Relaxed structures: P63/mmc Ti2GaN(0001) on P63mc AlN(11-20)

10 cells of Ti2GaN(0001) on 3 of AlN(11-20), with [1-100] along [1-100]; the film is strained by +3.6% and −0.3% in the plane and −0.9% along its normal. The learned potential PET-MAD placed the film on the substrate, for up to three pairs of terminations. DFT then relaxed up to 6 Å on each side of the interface, with the rest of the substrate held and the rest of the film rigid, and the same atoms of each slab alone.

The interface (72 Al, 20 Ga, 92 N and 40 Ti atoms), relaxed in r2SCAN+rVV10:
224
Lattice="0 5.3721 0 -14.9154 0 0 0 0 43.2" pbc="T T F"
N -11.808 0.896 6.637
N -6.837 0.896 6.637
N -1.865 0.896 6.637
N -14.293 4.478 6.638
N -9.321 4.478 6.638
N -4.349 4.478 6.638
Al -10.046 0.734 6.808
Al -5.074 0.734 6.808
Al -0.102 0.734 6.808
Al -12.53 4.64 6.805
Al -7.559 4.64 6.805
Al -2.587 4.64 6.805
Al -12.428 1.804 8.12
Al -7.456 1.804 8.12
Al -2.484 1.804 8.12
Al -9.943 3.568 8.119
Al -4.971 3.568 8.119
Al 0.001 3.568 8.119
N -14.324 1.79 8.158
N -9.353 1.79 8.158
N -4.381 1.79 8.158
N -11.838 3.582 8.156
N -6.867 3.582 8.156
N -1.895 3.582 8.156
N -11.853 0.905 9.713
Al -9.953 0.891 9.732
N -6.881 0.905 9.713
Al -4.981 0.891 9.732
N -1.909 0.905 9.713
Al -0.009 0.891 9.732
N -14.338 4.468 9.712
Al -12.438 4.482 9.731
N -9.366 4.468 9.712
Al -7.466 4.482 9.731
N -4.395 4.468 9.712
Al -2.494 4.482 9.731
N -14.333 1.79 11.265
Al -12.438 1.794 11.267
N -9.361 1.79 11.265
Al -7.466 1.794 11.267
N -4.39 1.79 11.265
Al -2.494 1.794 11.267
N -11.848 3.582 11.265
Al -9.952 3.579 11.267
N -6.876 3.582 11.265
Al -4.98 3.579 11.267
N -1.904 3.582 11.265
Al -0.009 3.579 11.267
N -11.849 0.895 12.814
Al -9.952 0.895 12.814
N -6.878 0.895 12.814
Al -4.98 0.895 12.814
N -1.906 0.895 12.814
Al -0.008 0.895 12.814
N -14.335 4.477 12.814
Al -12.438 4.477 12.814
N -9.364 4.477 12.814
Al -7.466 4.477 12.814
N -4.392 4.477 12.814
Al -2.494 4.477 12.814
N -14.335 1.791 14.365
Al -12.438 1.791 14.365
N -9.364 1.791 14.365
Al -7.466 1.791 14.365
N -4.392 1.791 14.365
Al -2.494 1.791 14.365
N -11.849 3.581 14.365
Al -9.952 3.581 14.365
N -6.878 3.581 14.365
Al -4.98 3.581 14.365
N -1.906 3.581 14.365
Al -0.008 3.581 14.365
N -11.849 0.895 15.915
Al -9.952 0.895 15.915
N -6.878 0.895 15.915
Al -4.98 0.895 15.915
N -1.906 0.895 15.915
Al -0.008 0.895 15.915
N -14.335 4.477 15.915
Al -12.438 4.477 15.915
N -9.364 4.477 15.915
Al -7.466 4.477 15.915
N -4.392 4.477 15.915
Al -2.494 4.477 15.915
N -14.335 1.791 17.466
Al -12.438 1.791 17.466
N -9.364 1.791 17.466
Al -7.466 1.791 17.466
N -4.392 1.791 17.466
Al -2.494 1.791 17.466
N -11.849 3.581 17.466
Al -9.952 3.581 17.466
N -6.878 3.581 17.466
Al -4.98 3.581 17.466
N -1.906 3.581 17.466
Al -0.008 3.581 17.466
N -11.846 0.897 19.015
Al -9.949 0.903 19.03
N -6.885 0.909 19.032
Al -4.987 0.903 19.028
N -1.899 0.877 18.994
Al 0.001 0.886 19.033
N -14.316 4.472 19.014
Al -12.424 4.475 19.024
N -9.364 4.48 19.02
N -4.404 4.48 19.011
Al -2.506 4.474 18.972
Al -7.467 4.48 19.052
Al -2.492 1.772 20.526
N -1.867 3.53 20.452
Al -14.899 3.559 20.542
N -14.323 1.768 20.622
Al -12.426 1.781 20.568
N -9.38 1.805 20.598
Al -7.485 1.808 20.58
N -4.387 1.803 20.586
N -11.86 3.581 20.591
Al -9.953 3.602 20.576
Al -5.005 3.583 20.56
N -6.89 3.603 20.655
Al -2.459 4.447 21.912
N -1.86 0.807 22.012
N -4.343 4.532 22.017
N -11.869 0.854 22.105
N -6.865 0.926 22.117
N -14.387 4.438 22.139
N -9.334 4.522 22.099
Al -14.905 0.88 22.211
Al -9.953 0.923 22.186
Al -4.997 0.914 22.16
Al -12.476 4.44 22.176
Al -7.436 4.508 22.293
N -2.175 3.356 23.419
Al -2.512 1.505 23.587
Al -12.45 1.771 23.618
Al -7.419 1.848 23.631
Al -9.967 3.617 23.574
Al -4.145 3.634 23.606
Al -0.308 3.607 23.611
N -9.335 1.827 23.737
N -11.846 3.515 23.657
N -4.42 1.736 23.753
N -14.407 1.745 23.937
N -7.026 3.732 24.041
Ti -9.933 0.496 25.611
Ti -3.996 0.458 25.648
Ti -5.589 2.918 25.572
Ti -6.958 0.234 25.736
Ti -0.924 0.442 25.706
Ti -8.462 3.048 25.684
Ti -11.48 3.167 25.706
Ti -2.42 3.221 25.69
Ti -12.971 0.442 25.812
Ti -14.39 3.079 25.887
N -9.973 2.216 26.812
N -3.955 2.238 26.755
N -8.481 4.845 26.792
N -5.457 4.804 26.775
N -11.427 4.929 26.808
N -2.49 4.931 26.807
N -6.977 2.136 26.877
N -12.898 2.18 26.923
N -0.994 2.225 26.865
N -14.428 4.883 26.938
Ti -8.469 1.276 27.943
Ti -5.445 1.284 27.934
Ti -2.501 1.311 27.941
Ti -9.945 3.994 27.946
Ti -3.995 3.974 27.922
Ti -14.427 1.303 28.03
Ti -11.401 1.305 27.975
Ti -12.904 4.008 28.007
Ti -6.957 3.955 27.961
Ti -1.024 4.026 27.994
Ga -12.926 0.381 30.107
Ga -9.943 0.381 30.107
Ga -6.96 0.381 30.107
Ga -3.977 0.381 30.107
Ga -0.994 0.381 30.107
Ga -14.418 3.067 30.107
Ga -11.434 3.067 30.107
Ga -8.451 3.067 30.107
Ga -5.468 3.067 30.107
Ga -2.485 3.067 30.107
Ti -14.423 1.289 32.23
Ti -11.44 1.289 32.23
Ti -8.457 1.289 32.23
Ti -5.474 1.289 32.23
Ti -2.491 1.289 32.23
Ti -12.932 3.975 32.23
Ti -9.949 3.975 32.23
Ti -6.966 3.975 32.23
Ti -3.983 3.975 32.23
Ti -0.999 3.975 32.23
N -12.932 2.187 33.364
N -9.949 2.187 33.364
N -6.966 2.187 33.364
N -3.983 2.187 33.364
N -1 2.187 33.364
N -14.424 4.873 33.364
N -11.44 4.873 33.364
N -8.457 4.873 33.364
N -5.474 4.873 33.364
N -2.491 4.873 33.364
Ti -12.931 0.397 34.499
Ti -9.948 0.397 34.499
Ti -6.965 0.397 34.499
Ti -3.982 0.397 34.499
Ti -0.999 0.397 34.499
Ti -14.422 3.083 34.499
Ti -11.439 3.083 34.499
Ti -8.456 3.083 34.499
Ti -5.473 3.083 34.499
Ti -2.49 3.083 34.499
Ga -14.421 1.306 36.641
Ga -11.438 1.306 36.641
Ga -8.455 1.306 36.641
Ga -5.472 1.306 36.641
Ga -2.489 1.306 36.641
Ga -12.929 3.992 36.641
Ga -9.946 3.992 36.641
Ga -6.963 3.992 36.641
Ga -3.98 3.992 36.641
Ga -0.997 3.992 36.641

The strained slab of P63/mmc Ti2GaN(0001) alone (20 Ga, 20 N and 40 Ti atoms), relaxed in r2SCAN+rVV10:
80
Lattice="0 5.3721 0 -14.9154 0 0 0 0 24" pbc="T T F"
Ti -12.923 0.379 6.532
Ti -9.94 0.379 6.532
Ti -6.957 0.379 6.532
Ti -3.974 0.379 6.532
Ti -0.991 0.379 6.532
Ti -14.415 3.065 6.532
Ti -11.432 3.065 6.532
Ti -8.449 3.065 6.532
Ti -5.466 3.065 6.532
Ti -2.482 3.065 6.532
N -12.923 2.172 7.635
N -9.94 2.172 7.635
N -6.957 2.172 7.635
N -3.974 2.172 7.635
N -0.991 2.172 7.635
N -14.415 4.858 7.635
N -11.431 4.858 7.635
N -8.448 4.858 7.635
N -5.465 4.858 7.635
N -2.482 4.858 7.635
Ti -14.414 1.276 8.77
Ti -11.431 1.276 8.77
Ti -8.448 1.276 8.77
Ti -5.465 1.276 8.77
Ti -2.482 1.276 8.77
Ti -12.923 3.962 8.77
Ti -9.94 3.962 8.77
Ti -6.957 3.962 8.77
Ti -3.974 3.962 8.77
Ti -0.991 3.962 8.77
Ga -12.919 0.364 10.913
Ga -9.936 0.364 10.913
Ga -6.953 0.364 10.913
Ga -3.97 0.364 10.913
Ga -0.987 0.364 10.913
Ga -14.411 3.051 10.913
Ga -11.428 3.051 10.913
Ga -8.445 3.051 10.913
Ga -5.462 3.051 10.913
Ga -2.479 3.051 10.913
Ti -14.417 1.272 13.036
Ti -11.434 1.272 13.036
Ti -8.451 1.272 13.036
Ti -5.467 1.272 13.036
Ti -2.484 1.272 13.036
Ti -12.925 3.958 13.036
Ti -9.942 3.958 13.036
Ti -6.959 3.958 13.036
Ti -3.976 3.958 13.036
Ti -0.993 3.958 13.036
N -12.925 2.171 14.17
N -9.942 2.171 14.17
N -6.959 2.171 14.17
N -3.976 2.171 14.17
N -0.993 2.171 14.17
N -14.417 4.856 14.17
N -11.434 4.856 14.17
N -8.451 4.856 14.17
N -5.468 4.856 14.17
N -2.485 4.856 14.17
Ti -12.924 0.381 15.305
Ti -9.941 0.381 15.305
Ti -6.958 0.381 15.305
Ti -3.975 0.381 15.305
Ti -0.992 0.381 15.305
Ti -14.416 3.067 15.305
Ti -11.433 3.067 15.305
Ti -8.45 3.067 15.305
Ti -5.467 3.067 15.305
Ti -2.483 3.067 15.305
Ga -14.414 1.29 17.447
Ga -11.431 1.29 17.447
Ga -8.448 1.29 17.447
Ga -5.465 1.29 17.447
Ga -2.482 1.29 17.447
Ga -12.923 3.976 17.447
Ga -9.94 3.976 17.447
Ga -6.957 3.976 17.447
Ga -3.974 3.976 17.447
Ga -0.991 3.976 17.447

The interface (72 Al, 20 Ga, 92 N and 40 Ti atoms), relaxed in r2SCAN+rVV10:
224
Lattice="0 5.3721 0 -14.9154 0 0 0 0 43.2" pbc="T T F"
N -11.808 0.896 6.657
N -6.837 0.896 6.657
N -1.865 0.896 6.657
N -14.293 4.478 6.658
N -9.321 4.478 6.658
N -4.349 4.478 6.658
Al -10.046 0.734 6.828
Al -5.074 0.734 6.828
Al -0.102 0.734 6.828
Al -12.53 4.64 6.825
Al -7.559 4.64 6.825
Al -2.587 4.64 6.825
Al -12.428 1.804 8.14
Al -7.456 1.804 8.14
Al -2.484 1.804 8.14
Al -9.943 3.568 8.139
Al -4.971 3.568 8.139
Al 0.001 3.568 8.139
N -14.324 1.79 8.177
N -9.353 1.79 8.177
N -4.381 1.79 8.177
N -11.838 3.582 8.175
N -6.867 3.582 8.175
N -1.895 3.582 8.175
N -11.853 0.905 9.733
N -6.881 0.905 9.733
N -1.909 0.905 9.733
N -14.338 4.468 9.732
N -9.366 4.468 9.732
N -4.395 4.468 9.732
Al -9.953 0.891 9.752
Al -4.981 0.891 9.752
Al -0.009 0.891 9.752
Al -12.438 4.482 9.751
Al -7.466 4.482 9.751
Al -2.494 4.482 9.751
N -14.333 1.79 11.285
Al -12.438 1.794 11.287
N -9.361 1.79 11.285
Al -7.466 1.794 11.287
N -4.39 1.79 11.285
Al -2.494 1.794 11.287
N -11.848 3.582 11.284
Al -9.952 3.579 11.287
N -6.876 3.582 11.284
Al -4.98 3.579 11.287
N -1.904 3.582 11.284
Al -0.009 3.579 11.287
N -11.849 0.895 12.834
Al -9.952 0.895 12.834
N -6.878 0.895 12.834
Al -4.98 0.895 12.834
N -1.906 0.895 12.834
Al -0.008 0.895 12.834
N -14.335 4.477 12.834
Al -12.438 4.477 12.834
N -9.364 4.477 12.834
Al -7.466 4.477 12.834
N -4.392 4.477 12.834
Al -2.494 4.477 12.834
N -14.335 1.791 14.384
Al -12.438 1.791 14.384
N -9.364 1.791 14.384
Al -7.466 1.791 14.384
N -4.392 1.791 14.384
Al -2.494 1.791 14.384
N -11.849 3.581 14.384
Al -9.952 3.581 14.384
N -6.878 3.581 14.384
Al -4.98 3.581 14.384
N -1.906 3.581 14.384
Al -0.008 3.581 14.384
N -11.849 0.895 15.935
Al -9.952 0.895 15.935
N -6.878 0.895 15.935
Al -4.98 0.895 15.935
N -1.906 0.895 15.935
Al -0.008 0.895 15.935
N -14.335 4.477 15.935
Al -12.438 4.477 15.935
N -9.364 4.477 15.935
Al -7.466 4.477 15.935
N -4.392 4.477 15.935
Al -2.494 4.477 15.935
N -14.335 1.791 17.486
Al -12.438 1.791 17.486
N -9.364 1.791 17.486
Al -7.466 1.791 17.486
N -4.392 1.791 17.486
Al -2.494 1.791 17.486
N -11.849 3.581 17.486
Al -9.952 3.581 17.486
N -6.878 3.581 17.486
Al -4.98 3.581 17.486
N -1.906 3.581 17.486
Al -0.008 3.581 17.486
N -11.849 0.902 19.038
Al -9.951 0.896 19.031
N -6.873 0.898 19.038
Al -4.977 0.897 19.043
N -1.907 0.894 19.033
Al -0.008 0.893 19.041
N -14.333 4.473 19.039
Al -12.436 4.481 19.043
N -9.363 4.478 19.033
Al -7.465 4.479 19.045
N -4.39 4.477 19.038
Al -2.492 4.476 19.035
N -14.334 1.781 20.597
Al -12.443 1.81 20.578
N -9.36 1.796 20.572
Al -7.467 1.797 20.582
N -4.391 1.788 20.611
Al -2.487 1.788 20.584
N -11.85 3.601 20.614
Al -9.947 3.583 20.582
N -6.873 3.588 20.606
Al -4.982 3.579 20.579
N -1.905 3.577 20.583
Al -0.009 3.571 20.583
N -11.837 0.917 22.121
Al -9.957 0.886 22.111
N -6.893 0.904 22.14
N -1.867 0.878 22.111
N -14.345 4.453 22.144
N -9.329 4.49 22.109
N -4.38 4.497 22.125
Al -2.49 4.483 22.131
Al -14.888 0.87 22.174
Al -5.008 0.891 22.166
Al -12.458 4.521 22.168
Al -7.442 4.488 22.186
Al -2.474 1.748 23.636
N -9.465 1.814 23.633
Al -12.336 1.912 23.622
Al -4.92 3.521 23.596
N -1.985 3.54 23.649
Al -9.926 3.622 23.64
N -14.188 1.797 23.652
Al -7.554 1.805 23.657
N -4.352 1.765 23.69
N -6.765 3.535 23.678
Al -0.073 3.52 23.653
N -11.809 3.7 23.723
Ga -10.226 1.355 25.54
Ga -13.995 1.317 25.622
Ga -4.581 1.27 25.592
Ga -2.635 3.973 25.578
Ga -12.048 4.367 25.601
Ga -6.599 3.813 25.691
Ga -7.27 1.03 25.898
Ga -1.737 1.102 25.871
Ga -14.785 4.156 25.928
Ga -9.166 4.229 25.867
Ti -4.546 4.906 27.64
Ti -11.998 2.284 27.687
Ti -8.996 2.263 27.826
Ti -6.012 2.217 27.865
Ti -3.06 2.232 27.858
Ti -0.08 2.264 27.856
Ti -7.539 4.901 27.926
Ti -1.543 4.907 27.918
Ti -13.458 4.971 27.901
Ti -10.525 4.976 27.892
N -10.519 3.163 28.943
N -4.538 3.155 28.945
N -6.009 0.436 28.974
N -3.07 0.444 28.962
N -11.992 0.523 28.986
N -9.02 0.469 28.998
N -0.058 0.466 29.002
N -7.509 3.116 29.001
N -1.571 3.124 28.999
N -13.469 3.163 28.962
Ti -4.538 1.335 30.108
Ti -13.471 1.389 30.108
Ti -10.515 1.393 30.103
Ti -7.524 1.357 30.123
Ti -1.558 1.357 30.122
Ti -11.991 4.045 30.118
Ti -9.02 4.031 30.127
Ti -6.003 4.042 30.1
Ti -3.075 4.045 30.098
Ti -0.058 4.037 30.129
Ga -11.995 2.283 32.248
Ga -9.012 2.283 32.248
Ga -6.029 2.283 32.248
Ga -3.046 2.283 32.248
Ga -0.063 2.283 32.248
Ga -13.487 4.969 32.248
Ga -10.504 4.969 32.248
Ga -7.521 4.969 32.248
Ga -4.538 4.969 32.248
Ga -1.555 4.969 32.248
Ti -13.486 1.374 34.375
Ti -10.503 1.374 34.375
Ti -7.52 1.374 34.375
Ti -4.537 1.374 34.375
Ti -1.554 1.374 34.375
Ti -11.994 4.06 34.375
Ti -9.011 4.06 34.375
Ti -6.028 4.06 34.375
Ti -3.045 4.06 34.375
Ti -0.062 4.06 34.375
N -11.995 0.479 35.493
N -9.012 0.479 35.493
N -6.029 0.479 35.493
N -3.045 0.479 35.493
N -0.062 0.479 35.493
N -13.486 3.165 35.493
N -10.503 3.165 35.493
N -7.52 3.165 35.493
N -4.537 3.165 35.493
N -1.554 3.165 35.493
Ti -11.994 2.265 36.605
Ti -9.011 2.265 36.605
Ti -6.028 2.265 36.605
Ti -3.045 2.265 36.605
Ti -0.062 2.265 36.605
Ti -13.485 4.951 36.605
Ti -10.502 4.951 36.605
Ti -7.519 4.951 36.605
Ti -4.536 4.951 36.605
Ti -1.553 4.951 36.605

The strained slab of P63/mmc Ti2GaN(0001) alone (20 Ga, 20 N and 40 Ti atoms), relaxed in r2SCAN+rVV10:
80
Lattice="0 5.3721 0 -14.9154 0 0 0 0 24" pbc="T T F"
Ga -13.476 1.354 6.542
Ga -10.494 1.352 6.542
Ga -7.51 1.353 6.542
Ga -4.528 1.354 6.543
Ga -1.544 1.353 6.543
Ga -11.973 4.039 6.543
Ga -8.985 4.039 6.542
Ga -6.003 4.04 6.542
Ga -3.022 4.042 6.542
Ga -0.042 4.039 6.542
Ti -11.981 2.276 8.681
Ti -8.998 2.276 8.68
Ti -6.014 2.276 8.68
Ti -3.031 2.276 8.679
Ti -0.049 2.276 8.68
Ti -13.471 4.962 8.679
Ti -10.488 4.962 8.679
Ti -7.504 4.962 8.68
Ti -4.521 4.962 8.681
Ti -1.538 4.962 8.681
N -11.98 0.49 9.832
N -8.997 0.49 9.832
N -6.013 0.49 9.832
N -3.031 0.491 9.832
N -0.047 0.49 9.832
N -13.472 3.176 9.832
N -10.489 3.176 9.832
N -7.506 3.176 9.832
N -4.522 3.176 9.832
N -1.539 3.176 9.832
Ti -13.472 1.385 10.958
Ti -10.489 1.385 10.958
Ti -7.506 1.385 10.958
Ti -4.523 1.385 10.958
Ti -1.54 1.385 10.958
Ti -11.98 4.071 10.957
Ti -8.997 4.071 10.958
Ti -6.014 4.071 10.958
Ti -3.031 4.071 10.958
Ti -0.048 4.071 10.958
Ga -11.982 2.303 13.089
Ga -8.999 2.303 13.089
Ga -6.016 2.303 13.089
Ga -3.033 2.303 13.089
Ga -0.05 2.303 13.089
Ga -13.474 4.989 13.089
Ga -10.491 4.989 13.089
Ga -7.508 4.989 13.089
Ga -4.525 4.989 13.089
Ga -1.542 4.989 13.089
Ti -13.473 1.394 15.216
Ti -10.49 1.394 15.216
Ti -7.507 1.394 15.216
Ti -4.524 1.394 15.216
Ti -1.541 1.394 15.216
Ti -11.981 4.08 15.216
Ti -8.998 4.08 15.216
Ti -6.015 4.08 15.216
Ti -3.032 4.08 15.216
Ti -0.049 4.08 15.216
N -11.982 0.499 16.335
N -8.999 0.499 16.335
N -6.016 0.499 16.335
N -3.032 0.499 16.335
N -0.049 0.499 16.335
N -13.473 3.185 16.335
N -10.49 3.185 16.335
N -7.507 3.185 16.335
N -4.524 3.185 16.335
N -1.541 3.185 16.335
Ti -11.981 2.285 17.446
Ti -8.998 2.285 17.446
Ti -6.015 2.285 17.446
Ti -3.032 2.285 17.446
Ti -0.049 2.285 17.446
Ti -13.472 4.971 17.446
Ti -10.489 4.971 17.446
Ti -7.506 4.971 17.446
Ti -4.523 4.971 17.446
Ti -1.54 4.971 17.446
